Relaxed crystal structures

Ca3Ni7C2 (R-3m), relaxed in r2SCAN:
{"group": "R-3m", "cell": {"a": 5.116, "c": 20.705}, "sites": [["Ca", "3a", 0, 0, 0], ["Ca", "6c", 0, 0, 0.146], ["Ni", "3b", 0, 0, 0.5], ["Ni", "18h", 0.1637, 0.8363, 0.3943], ["C", "6c", 0, 0, 0.3307]]}

Ba3Ni7C2 (R-3m), relaxed in r2SCAN:
{"group": "R-3m", "cell": {"a": 5.365, "c": 22.216}, "sites": [["Ba", "3a", 0, 0, 0], ["Ba", "6c", 0, 0, 0.1444], ["Ni", "3b", 0, 0, 0.5], ["Ni", "18h", 0.1636, 0.8364, 0.3893], ["C", "6c", 0, 0, 0.3302]]}

Ba3Ni7B2 (R-3m), relaxed in r2SCAN:
{"group": "R-3m", "cell": {"a": 5.411, "c": 22.171}, "sites": [["Ba", "3a", 0, 0, 0], ["Ba", "6c", 0, 0, 0.1455], ["Ni", "3b", 0, 0, 0.5], ["Ni", "18h", 0.1577, 0.8423, 0.3929], ["B", "6c", 0, 0, 0.3279]]}

Ca3Pd7C2 (R-3m), relaxed in r2SCAN:
{"group": "R-3m", "cell": {"a": 5.535, "c": 22.338}, "sites": [["Ca", "3a", 0, 0, 0], ["Ca", "6c", 0, 0, 0.146], ["Pd", "3b", 0, 0, 0.5], ["Pd", "18h", 0.1668, 0.8332, 0.3958], ["C", "6c", 0, 0, 0.3324]]}

Ba3Pd7C2 (R-3m), relaxed in r2SCAN:
{"group": "R-3m", "cell": {"a": 5.729, "c": 23.55}, "sites": [["Ba", "3a", 0, 0, 0], ["Ba", "6c", 0, 0, 0.1439], ["Pd", "3b", 0, 0, 0.5], ["Pd", "18h", 0.1665, 0.8335, 0.3925], ["C", "6c", 0, 0, 0.3313]]}
